Relaxed structures from a DFT study of the 180° domain wall on (10-10) in wurtzite Al0.917Y0.083N

They can include metastable forms and reference structures, such as a clean host or a free molecule. Learned potentials proposed many of the starting structures, and made any amorphous part.

The alloy with the wall at one place (Al99N108Y9), relaxed in r2SCAN+rVV10:
216
Lattice="10.0638 0 0 0 9.49 0 0.0911 1.5821 24.6974" pbc="T T T"
N 2.641 8.576 0.917
N 7.69 8.606 0.912
Y 9.982 8.612 0.91
N 2.781 2.314 0.974
Al 4.703 2.308 0.956
N 7.813 2.285 0.987
Al 9.745 2.326 1.001
Al 4.752 5.417 0.968
N 7.829 5.436 0.959
Al 9.745 5.395 0.999
Al 4.69 8.602 0.953
N 2.868 5.44 1.161
Al 2.252 0.726 1.847
N 5.281 0.722 1.765
Al 7.179 0.697 1.798
N 5.34 3.85 1.839
Al 7.223 3.86 1.834
N 5.29 7.008 1.798
Al 7.2 7.028 1.812
N 0.274 3.863 1.879
Al 2.189 3.886 1.882
N 0.384 0.939 2.023
N 0.375 6.791 1.999
Al 2.246 6.966 1.959
N 2.914 0.445 3.563
Al 4.779 0.653 3.573
N 7.77 0.716 3.627
N 2.867 4.027 3.617
Al 4.729 7 3.612
N 7.844 6.991 3.631
Al 9.654 0.755 3.713
Al 4.743 3.9 3.651
N 7.765 3.876 3.651
Al 9.672 3.876 3.701
Al 9.733 6.957 3.719
N 2.816 7.032 3.754
N 5.45 8.573 4.286
Al 7.291 8.59 4.495
Y 2.235 2.228 4.61
N 5.224 2.266 4.583
Al 7.206 2.292 4.561
N 0.273 5.413 4.636
Al 7.217 5.446 4.552
Al 2.19 5.466 4.582
N 5.315 5.458 4.578
N 0.187 8.616 4.564
Al 2.106 8.563 4.551
N 0.029 2.309 4.656
N 7.837 5.415 6.345
Y 4.73 8.62 6.341
N 7.77 2.323 6.382
N 2.772 5.438 6.395
Al 4.684 5.396 6.401
Al 9.725 5.424 6.436
N 2.517 8.639 6.403
N 7.751 8.613 6.406
Al 9.722 8.619 6.445
Al 4.723 2.345 6.491
Al 9.654 2.312 6.479
N 2.858 2.291 6.699
Al 7.227 6.937 7.245
Al 7.224 0.784 7.277
N 0.251 3.869 7.327
Al 2.193 3.9 7.341
N 5.308 3.897 7.3
Al 7.217 3.887 7.272
N 0.206 7.01 7.317
Al 2.131 7.006 7.256
N 0.203 0.73 7.351
Al 2.143 0.713 7.379
N 5.34 0.884 7.389
N 5.318 6.831 7.351
N 7.315 0.919 9.122
N 7.309 6.802 9.085
N 2.358 7.004 9.131
Al 5.41 0.803 9.23
Al 0.385 3.884 9.222
N 2.295 3.928 9.195
Al 5.415 3.884 9.2
N 7.346 3.873 9.165
Al 5.408 6.923 9.199
Al 0.424 7.013 9.214
Al 0.399 0.721 9.258
N 2.338 0.702 9.262
Al 2.898 2.365 10.028
Al 7.96 2.36 10.038
Al 7.961 5.385 10.04
Al 2.934 8.556 10.038
N 4.799 2.338 10.113
N 9.848 2.308 10.079
N 4.792 5.417 10.117
Al 2.899 5.455 10.084
N 9.868 5.454 10.105
N 4.938 8.604 10.09
Y 7.836 8.595 10.117
N 10.022 8.601 10.092
N 2.21 2.541 11.764
N 7.344 5.436 11.837
N 2.282 8.385 11.793
Al 5.487 2.326 11.891
N 7.404 2.322 11.857
Al 0.352 2.368 11.887
Al 0.401 5.448 11.923
Al 5.429 5.439 11.9
N 2.301 5.457 11.903
Al 0.411 8.546 11.918
Al 5.45 8.602 12.005
N 7.333 8.603 12.265
Al 2.907 3.926 12.789
N 4.838 3.869 12.808
Al 7.934 3.896 12.797
N 9.832 3.899 12.831
Al 7.934 6.923 12.849
Al 2.915 6.97 12.798
N 4.806 7.003 12.795
Y 2.807 10.231 12.798
N 4.999 10.243 12.79
N 9.969 10.208 12.835
N 9.854 7.005 12.851
Al 7.962 10.285 12.859
N 7.221 6.725 14.537
N 7.318 0.979 14.591
Al 0.391 3.877 14.63
N 2.303 3.866 14.614
Al 5.434 3.863 14.615
N 7.342 3.89 14.586
Al 5.364 6.942 14.601
Al 0.462 7.01 14.649
N 2.376 7.022 14.641
Al 5.449 10.293 14.615
Al 0.416 10.218 14.73
N 2.283 10.217 14.909
N 4.798 2.322 15.543
Al 7.946 2.417 15.534
N 4.797 5.388 15.524
N 9.863 5.449 15.543
N 4.911 8.64 15.472
Y 7.836 8.551 15.487
Al 2.91 2.336 15.6
N 9.865 2.324 15.575
Al 2.905 5.422 15.551
Al 7.936 5.374 15.553
Al 2.939 8.605 15.596
N 10.051 8.586 15.571
N 7.247 2.527 17.261
Al 5.424 5.431 17.308
Al 5.326 8.582 17.344
Al 0.465 2.319 17.369
N 2.372 2.343 17.396
Al 5.379 2.363 17.355
Al 0.387 5.431 17.351
N 2.276 5.419 17.351
N 7.358 5.462 17.386
Al 0.518 8.613 17.378
N 2.409 8.611 17.415
N 7.168 8.393 17.545
N 4.691 6.979 18.026
Al 2.856 6.988 18.245
Al 2.922 3.896 18.291
N 4.827 3.912 18.321
Al 7.928 3.922 18.291
N 9.847 3.87 18.27
Al 8.016 6.964 18.337
N 9.935 7.027 18.26
Al 2.932 10.235 18.281
N 4.899 10.222 18.318
N 10.086 10.205 18.257
Y 7.864 10.243 18.378
N 2.297 3.838 20.062
N 7.353 3.849 20.131
Al 0.398 3.86 20.069
Al 0.405 7.008 20.099
N 2.386 7.015 20.138
Y 5.37 7.038 20.095
Al 0.467 10.222 20.092
N 2.354 10.257 20.076
Al 5.423 3.828 20.15
N 7.587 6.993 20.177
Al 5.371 10.248 20.241
N 7.25 10.191 20.459
N 9.896 8.617 20.925
Al 2.913 2.314 21.023
N 9.862 2.308 20.966
Al 2.881 5.338 21.02
N 9.905 5.414 21.009
Al 2.868 8.711 21
N 4.806 2.319 21.074
Al 7.941 2.306 21.128
Al 8.014 5.404 21.055
Al 7.999 8.595 21.104
N 4.767 5.249 21.175
N 4.725 8.796 21.2
N 2.212 5.188 22.743
Al 0.342 8.676 22.729
N 2.185 8.873 22.71
Al 0.408 2.308 22.774
N 2.315 2.296 22.849
Al 0.364 5.354 22.829
Al 5.426 2.306 22.888
N 7.314 2.333 22.915
Al 5.485 5.399 22.916
N 7.415 5.42 22.878
Al 5.47 8.633 22.93
N 7.377 8.569 22.9
N 9.757 10.23 23.45
Al 2.93 3.818 23.743
Y 2.718 7.043 23.721
N 9.998 7.034 23.734
Al 2.929 10.244 23.688
Al 7.891 10.208 23.71
N 9.875 3.819 23.771
N 4.86 3.858 23.783
Al 7.961 3.851 23.795
N 5.008 7.009 23.777
Al 7.967 7.011 23.765
N 4.85 10.211 23.776

The alloy with the wall at one place (Al99N108Y9), relaxed in r2SCAN+rVV10:
216
Lattice="10.0638 0 0 0 9.49 0 0.0911 1.5821 24.6974" pbc="T T T"
N 2.661 8.575 0.924
N 7.71 8.605 0.913
Y 10.003 8.608 0.908
N 2.803 2.313 0.982
Al 4.724 2.306 0.965
N 7.83 2.284 0.986
Al 9.763 2.325 0.998
Al 4.772 5.417 0.977
N 7.847 5.436 0.96
Al 9.763 5.394 0.998
Al 4.71 8.601 0.96
N 2.89 5.439 1.169
N 5.304 0.719 1.776
Al 7.202 0.695 1.8
N 5.362 3.849 1.849
Al 7.244 3.859 1.835
N 5.312 7.01 1.811
Al 7.223 7.028 1.815
Al 2.272 0.726 1.854
N 0.297 3.862 1.874
Al 2.213 3.885 1.891
N 0.403 0.938 2.016
N 0.398 6.788 1.997
Al 2.268 6.965 1.967
N 2.939 0.447 3.568
Al 4.802 0.648 3.585
N 7.798 0.713 3.629
N 7.792 3.876 3.648
N 2.896 4.024 3.627
Al 4.752 7.001 3.625
N 7.872 6.993 3.634
Al 9.685 0.755 3.707
Al 4.769 3.9 3.663
Al 9.7 3.876 3.691
Al 9.764 6.957 3.717
N 2.843 7.03 3.76
N 5.468 8.572 4.316
Al 7.316 8.589 4.502
Y 2.275 2.226 4.631
N 0.063 2.313 4.644
N 5.253 2.26 4.598
Al 7.235 2.292 4.562
N 0.306 5.409 4.631
Al 7.249 5.446 4.558
Al 2.228 5.465 4.599
N 5.346 5.46 4.592
N 0.226 8.616 4.556
Al 2.152 8.562 4.57
N 7.866 5.408 6.343
N 7.793 2.329 6.375
N 2.809 5.441 6.411
Al 4.737 5.402 6.416
Al 9.76 5.418 6.418
N 2.573 8.637 6.422
Y 4.803 8.617 6.388
N 7.775 8.613 6.405
Al 9.755 8.618 6.415
Al 4.781 2.332 6.507
Al 9.683 2.319 6.453
N 2.901 2.281 6.715
N 0.252 0.731 7.322
Al 7.289 0.791 7.317
N 5.35 3.895 7.334
Al 7.245 3.888 7.303
Al 7.294 6.93 7.289
N 0.253 7.013 7.303
Al 2.144 7.008 7.295
Al 2.151 0.71 7.414
N 0.293 3.866 7.356
Al 2.217 3.897 7.383
N 5.409 6.814 7.436
N 5.425 0.892 7.48
N 7.956 0.922 9.045
N 7.941 6.813 9.025
N 2.823 3.932 9.145
Al 4.73 3.889 9.133
N 7.85 3.88 9.112
N 2.749 7.003 9.087
Al 9.799 6.963 9.13
N 2.739 0.702 9.225
Al 4.678 0.758 9.193
Al 9.81 0.775 9.155
Al 9.76 3.88 9.17
Al 4.678 6.968 9.155
N 5.342 2.324 10.041
Al 2.213 2.377 10.024
Al 7.249 2.351 9.997
Al 7.235 5.4 10.009
Al 2.163 8.55 10.026
N 5.162 8.602 9.995
N 0.314 2.322 10.092
N 0.32 5.436 10.081
N 5.314 5.434 10.081
Al 2.216 5.453 10.068
N 0.173 8.607 10.099
Y 7.378 8.608 10.092
N 2.905 2.573 11.733
N 2.823 8.365 11.745
N 7.816 2.301 11.823
Al 4.764 2.406 11.818
N 7.857 5.458 11.813
Al 4.685 8.523 11.806
Al 9.736 2.287 11.909
N 2.812 5.446 11.88
Al 4.707 5.429 11.879
Al 9.758 5.461 11.887
Al 9.772 8.622 12.045
N 7.879 8.617 12.274
Al 2.186 3.93 12.745
Al 7.283 3.896 12.733
N 5.284 7.011 12.711
N 5.133 10.205 12.697
N 0.246 3.878 12.769
N 5.369 3.897 12.757
Al 7.199 6.933 12.777
N 0.311 7.002 12.811
Al 2.233 6.963 12.758
Y 2.49 10.228 12.779
Al 7.171 10.291 12.774
N 0.214 10.237 12.865
N 7.16 1.01 14.586
Al 5.454 3.867 14.646
N 7.389 3.903 14.612
N 7.197 6.741 14.588
Al 5.319 6.955 14.622
Al 5.305 10.287 14.645
Al 0.351 3.866 14.67
N 2.273 3.864 14.655
Al 0.478 7.002 14.705
N 2.401 7.016 14.671
Al 0.445 10.226 14.758
N 2.332 10.221 14.948
Y 7.863 8.6 15.387
Al 7.92 2.401 15.514
Al 2.907 5.411 15.55
N 4.788 5.383 15.52
N 4.863 8.631 15.476
N 9.838 2.299 15.591
Al 2.898 2.356 15.619
N 4.767 2.351 15.554
Al 7.944 5.394 15.558
N 9.858 5.452 15.559
Al 2.928 8.594 15.617
N 10.069 8.591 15.578
N 7.244 2.52 17.256
Al 5.43 5.429 17.309
Al 5.348 8.575 17.328
Al 0.457 2.313 17.387
N 2.362 2.342 17.416
Al 5.379 2.363 17.361
Al 0.393 5.428 17.367
N 2.282 5.418 17.359
N 7.357 5.455 17.39
Al 0.514 8.61 17.395
N 2.4 8.604 17.434
N 7.197 8.393 17.469
N 4.704 6.981 18.024
Al 2.922 3.895 18.301
N 4.828 3.911 18.325
Al 7.927 3.917 18.288
N 9.848 3.868 18.277
Al 2.865 6.986 18.251
Al 8.014 6.97 18.312
N 9.936 7.023 18.265
Al 2.934 10.229 18.285
N 4.908 10.213 18.313
N 10.081 10.201 18.269
Y 7.858 10.23 18.361
N 2.302 3.837 20.072
N 7.359 3.848 20.132
Al 0.403 3.86 20.075
Al 0.412 7.007 20.101
N 2.397 7.012 20.145
Y 5.371 7.035 20.099
Al 0.47 10.221 20.098
N 2.361 10.255 20.082
Al 5.431 3.827 20.154
N 7.589 7.001 20.162
Al 5.38 10.245 20.241
N 7.259 10.189 20.451
N 9.906 8.614 20.93
Al 2.921 2.312 21.029
N 9.871 2.308 20.971
Al 2.89 5.336 21.029
Al 8.02 5.409 21.047
N 9.911 5.416 21.011
Al 2.877 8.71 21.006
N 4.815 2.316 21.076
Al 7.95 2.304 21.125
Al 8.008 8.594 21.1
N 4.776 5.246 21.183
N 4.735 8.795 21.205
Al 0.355 8.674 22.731
N 2.199 8.872 22.718
Al 0.42 2.307 22.776
N 2.224 5.188 22.753
Al 0.376 5.355 22.831
N 2.329 2.295 22.856
Al 5.44 2.304 22.89
N 7.327 2.331 22.913
Al 5.5 5.398 22.921
N 7.428 5.422 22.875
Al 5.484 8.632 22.933
N 7.39 8.569 22.898
N 9.771 10.229 23.45
Y 2.734 7.042 23.729
N 10.012 7.034 23.735
Al 2.946 10.242 23.694
Al 7.907 10.207 23.711
Al 2.947 3.817 23.751
N 9.888 3.819 23.77
N 4.877 3.857 23.789
Al 7.975 3.851 23.792
N 5.025 7.009 23.784
Al 7.981 7.011 23.765
N 4.866 10.21 23.782

The alloy with the wall at one place (Al99N108Y9), relaxed in r2SCAN+rVV10:
216
Lattice="10.0638 0 0 0 9.49 0 0.0911 1.5821 24.6974" pbc="T T T"
N 2.655 8.574 0.923
N 7.705 8.604 0.916
Y 9.998 8.607 0.904
N 2.795 2.313 0.979
Al 4.716 2.305 0.963
N 7.826 2.283 0.992
Al 9.759 2.324 0.998
Al 4.765 5.416 0.977
N 7.841 5.435 0.963
Al 9.757 5.393 0.997
Al 4.702 8.601 0.959
N 2.884 5.438 1.168
N 5.299 0.719 1.775
Al 7.198 0.694 1.802
N 5.356 3.848 1.849
Al 7.239 3.858 1.837
N 5.307 7.009 1.811
Al 7.218 7.027 1.817
Al 2.266 0.726 1.854
N 0.294 3.861 1.872
Al 2.209 3.884 1.891
N 0.399 0.935 2.012
N 0.393 6.788 1.993
Al 2.264 6.964 1.966
N 2.936 0.448 3.567
Al 4.8 0.648 3.585
N 7.797 0.712 3.629
N 7.791 3.876 3.648
N 2.895 4.023 3.627
Al 4.75 7.001 3.627
N 7.87 6.993 3.634
Al 9.685 0.754 3.704
Al 4.768 3.899 3.666
Al 9.7 3.876 3.688
Al 9.763 6.957 3.714
N 2.841 7.029 3.758
N 5.467 8.572 4.317
Al 7.316 8.589 4.503
Y 2.277 2.226 4.636
N 0.066 2.312 4.638
N 5.253 2.259 4.602
Al 7.235 2.291 4.561
N 0.308 5.408 4.625
Al 7.249 5.445 4.557
Al 2.23 5.465 4.599
N 5.346 5.461 4.596
N 0.228 8.615 4.553
Al 2.154 8.562 4.57
N 7.87 5.407 6.339
N 7.796 2.33 6.371
Al 9.687 2.319 6.446
N 2.815 5.442 6.413
Al 4.742 5.403 6.424
Al 9.765 5.418 6.411
N 2.582 8.637 6.42
Y 4.812 8.618 6.393
N 7.778 8.613 6.405
Al 9.76 8.618 6.41
Al 4.787 2.331 6.516
N 2.908 2.281 6.718
N 0.259 0.731 7.311
Al 7.297 0.795 7.317
N 0.303 3.867 7.343
N 5.355 3.895 7.343
Al 7.249 3.888 7.302
Al 7.302 6.926 7.288
N 0.262 7.013 7.293
Al 2.153 7.009 7.295
Al 2.158 0.709 7.414
Al 2.227 3.897 7.386
N 5.416 6.817 7.447
N 5.432 0.89 7.493
N 7.97 0.932 9.041
N 7.956 6.806 9.019
Al 9.822 0.774 9.143
N 2.836 3.933 9.149
Al 4.741 3.889 9.15
N 7.856 3.877 9.104
Al 9.766 3.881 9.15
N 2.76 7.002 9.09
Al 9.812 6.963 9.118
N 2.746 0.702 9.223
Al 4.679 0.758 9.206
Al 4.683 6.97 9.169
Al 2.233 2.378 10.028
Al 7.249 2.353 9.998
Al 7.25 5.397 10.009
Al 2.2 8.549 10.036
N 5.149 8.603 10.027
N 0.329 2.33 10.07
N 5.344 2.319 10.059
N 0.334 5.431 10.063
N 5.329 5.441 10.095
Al 2.232 5.453 10.073
N 0.202 8.605 10.072
Y 7.357 8.61 10.058
N 2.924 2.546 11.746
N 7.799 2.318 11.818
N 7.861 5.439 11.802
N 2.859 8.382 11.773
Al 9.714 2.317 11.855
Al 4.79 2.374 11.853
Al 4.741 5.442 11.895
Al 9.773 5.447 11.857
N 2.832 5.456 11.881
Al 4.731 8.543 11.867
Al 9.75 8.603 11.968
N 7.862 8.604 12.209
N 0.29 3.872 12.776
Al 2.213 3.93 12.759
N 5.375 3.897 12.797
Al 7.273 3.895 12.762
Al 7.256 6.928 12.809
N 0.337 7.007 12.767
Al 2.229 6.97 12.776
N 5.344 7.004 12.808
N 0.141 10.237 12.773
Y 2.332 10.229 12.768
N 5.231 10.208 12.78
Al 7.233 10.281 12.823
N 7.978 6.714 14.493
N 7.888 0.999 14.555
N 2.826 3.876 14.579
Al 4.725 3.879 14.578
N 7.873 3.88 14.565
Al 9.769 3.865 14.605
Al 9.831 6.932 14.566
N 2.79 7.023 14.618
Al 4.71 7.019 14.627
Al 9.76 10.309 14.602
Al 4.732 10.202 14.675
N 2.867 10.198 14.879
N 0.354 2.327 15.502
Al 2.28 2.332 15.544
N 5.265 2.32 15.474
Al 7.188 2.42 15.456
N 0.33 5.411 15.485
Al 2.234 5.426 15.494
N 5.334 5.424 15.459
Al 7.269 5.366 15.495
N 0.175 8.614 15.482
Al 2.237 8.595 15.545
N 5.231 8.607 15.479
Y 7.497 8.558 15.474
N 7.225 2.542 17.298
Al 5.391 5.442 17.342
Al 0.453 2.32 17.399
N 2.379 2.333 17.416
Al 5.34 2.363 17.382
Al 0.377 5.422 17.377
N 2.278 5.413 17.394
N 7.337 5.473 17.418
Al 0.411 8.614 17.413
N 2.301 8.608 17.419
Al 5.305 8.582 17.353
N 7.167 8.401 17.617
N 4.652 6.992 18.018
Al 2.826 6.998 18.231
Al 2.914 3.89 18.293
N 4.805 3.917 18.325
Al 7.92 3.932 18.285
N 9.832 3.867 18.269
N 9.899 7.013 18.261
Al 2.911 10.218 18.261
N 4.867 10.213 18.317
N 10.039 10.218 18.265
Al 7.997 6.956 18.357
Y 7.832 10.27 18.394
N 2.288 3.833 20.067
N 7.348 3.845 20.136
Al 0.392 3.858 20.075
Al 0.395 7.004 20.104
N 2.371 7.016 20.136
Y 5.361 7.043 20.087
Al 0.452 10.221 20.098
N 2.34 10.25 20.068
Al 5.419 3.83 20.157
N 7.574 6.984 20.201
Al 5.356 10.244 20.25
N 7.233 10.191 20.479
N 9.886 8.614 20.925
Al 2.903 2.308 21.021
N 9.855 2.307 20.969
Al 2.875 5.339 21.019
N 9.899 5.41 21.011
Al 2.855 8.707 21
N 4.797 2.319 21.076
Al 7.933 2.306 21.137
Al 8.006 5.398 21.066
Al 7.988 8.591 21.11
N 4.764 5.255 21.176
N 4.714 8.79 21.206
N 2.215 5.189 22.747
Al 0.341 8.673 22.729
N 2.183 8.872 22.715
Al 0.409 2.306 22.776
Al 0.368 5.353 22.831
N 2.317 2.293 22.852
Al 5.427 2.304 22.891
N 7.314 2.333 22.923
Al 5.487 5.4 22.919
N 7.415 5.416 22.888
Al 5.472 8.63 22.934
N 7.377 8.567 22.908
N 9.757 10.229 23.447
Al 2.936 3.817 23.747
Y 2.724 7.042 23.728
N 10.001 7.032 23.732
Al 2.935 10.241 23.691
Al 7.894 10.206 23.715
Al 7.965 3.849 23.801
N 9.879 3.817 23.769
N 4.864 3.858 23.786
N 5.014 7.008 23.785
Al 7.97 7.008 23.77
N 4.855 10.209 23.78
